Relaxed crystal structures

CoNiAl2 (Fm-3m), relaxed in r2SCAN:
{"group": "Fm-3m", "cell": {"a": 5.72}, "sites": [["Al", "8c", 0.25, 0.25, 0.25], ["Ni", "4a", 0, 0, 0], ["Co", "4b", 0.5, 0.5, 0.5]]}

NiPtAl2 (Fm-3m), relaxed in PBE:
{"group": "Fm-3m", "cell": {"a": 6.002}, "sites": [["Al", "8c", 0.25, 0.25, 0.25], ["Ni", "4a", 0, 0, 0], ["Pt", "4b", 0.5, 0.5, 0.5]]}

NiPdAl2 (Fm-3m), relaxed in PBE:
{"group": "Fm-3m", "cell": {"a": 5.987}, "sites": [["Al", "8c", 0.25, 0.25, 0.25], ["Ni", "4a", 0, 0, 0], ["Pd", "4b", 0.5, 0.5, 0.5]]}

NiRhAl2 (Fm-3m), relaxed in PBE:
{"group": "Fm-3m", "cell": {"a": 5.918}, "sites": [["Al", "8c", 0.25, 0.25, 0.25], ["Ni", "4a", 0, 0, 0], ["Rh", "4b", 0.5, 0.5, 0.5]]}

NiPtAl2 (P21), relaxed in r2SCAN:
{"group": "P2_1", "cell": {"a": 4.735, "b": 4.765, "c": 4.738, "beta": 89.57}, "sites": [["Pt", "2a", 0.1531, 0.145, 0.8912], ["Ni", "2a", 0.353, 0.8518, 0.4002], ["Al", "2a", 0.8319, 0.848, 0.5925], ["Al", "2a", 0.6499, 0.1544, 0.1036]]}

NiAl (P213), relaxed in r2SCAN:
{"group": "P2_13", "cell": {"a": 4.578}, "sites": [["Ni", "4a", 0.1459, 0.1459, 0.1459], ["Al", "4a", 0.8446, 0.8446, 0.8446]]}

NiPtAl2 (P21), relaxed in r2SCAN:
{"group": "P2_1", "cell": {"a": 9.491, "b": 4.734, "c": 4.757, "beta": 89.64}, "sites": [["Pt", "2a", 0.0801, 0.145, 0.8985], ["Pt", "2a", 0.1882, 0.8417, 0.4026], ["Ni", "2a", 0.3331, 0.3508, 0.6073], ["Ni", "2a", 0.4299, 0.6453, 0.1061], ["Al", "2a", 0.0836, 0.3417, 0.4078], ["Al", "2a", 0.1839, 0.6451, 0.9069], ["Al", "2a", 0.3385, 0.159, 0.0925], ["Al", "2a", 0.43, 0.8387, 0.602]]}
